Relaxed point defects in Hg3CdTe4 (P-43m)

Each is one defect in a periodic cell, named by the atoms that it adds and removes. Nearby atoms may have rearranged, and its site needn't be the most stable one. Unless it was free, the lattice is the bulk crystal's, which may come from another functional.

One interstitial Si atom (Cd8Hg24SiTe32), relaxed in r2SCAN+rVV10 with the lattice free:
65
Lattice="13.1375 -0.0294 -0.0294 -0.0295 13.0985 0.0377 -0.0295 0.0376 13.0985" pbc="T T T"
Cd 13.105 -0.022 -0.025
Cd 13.087 6.53 -0.007
Hg 9.821 9.852 0.008
Cd 6.517 6.552 0.063
Te 8.778 1.089 1.086
Te 1.597 1.646 1.643
Te 4.717 5.044 1.639
Te 1.553 8.262 1.611
Te 11.469 4.92 1.66
Te 8.182 8.197 1.653
Te 11.541 11.368 1.661
Te 4.896 11.483 1.685
Hg 7.211 2.629 2.626
Hg 0.013 3.306 3.303
Hg 9.858 6.605 3.291
Hg 3.116 6.693 3.3
Hg 6.525 9.79 3.301
Hg 3.212 13.095 3.296
Hg 0.013 9.806 3.378
Hg 9.965 12.925 3.419
Si 5.814 4.038 4.035
Te 11.469 1.663 4.917
Te 4.717 1.641 5.041
Te 1.587 4.968 4.965
Te 4.856 8.212 4.952
Te 11.452 8.231 4.965
Te 1.584 11.499 4.979
Te 8.109 11.49 4.955
Te 8.285 5.068 5.065
Cd 13.087 -0.004 6.527
Cd 6.517 0.066 6.549
Hg 9.858 3.294 6.602
Cd 6.503 6.604 6.601
Cd 13.078 6.567 6.564
Hg 3.243 9.874 6.597
Hg 9.78 9.872 6.584
Hg 3.116 3.303 6.69
Te 8.182 1.656 8.194
Te 4.856 4.955 8.209
Te 11.452 4.968 8.229
Te 1.601 8.221 8.218
Te 8.163 8.209 8.207
Te 4.866 11.514 8.228
Te 11.43 11.481 8.215
Te 1.553 1.614 8.259
Hg 9.821 0.011 9.849
Hg 6.525 3.304 9.787
Hg 0.013 3.381 9.803
Hg 6.463 9.78 9.777
Hg 13.085 9.813 9.811
Hg 3.268 0.021 9.871
Hg 3.243 6.6 9.872
Hg 9.78 6.587 9.869
Te 11.541 1.664 11.365
Te 8.13 11.395 11.392
Te 4.896 1.688 11.48
Te 1.584 4.982 11.496
Te 8.109 4.958 11.487
Te 4.866 8.231 11.511
Te 11.43 8.218 11.478
Te 1.554 11.506 11.503
Hg 9.965 3.421 12.922
Cd 6.469 13.01 13.007
Hg 3.212 3.299 13.092
Hg 3.239 9.912 13.117
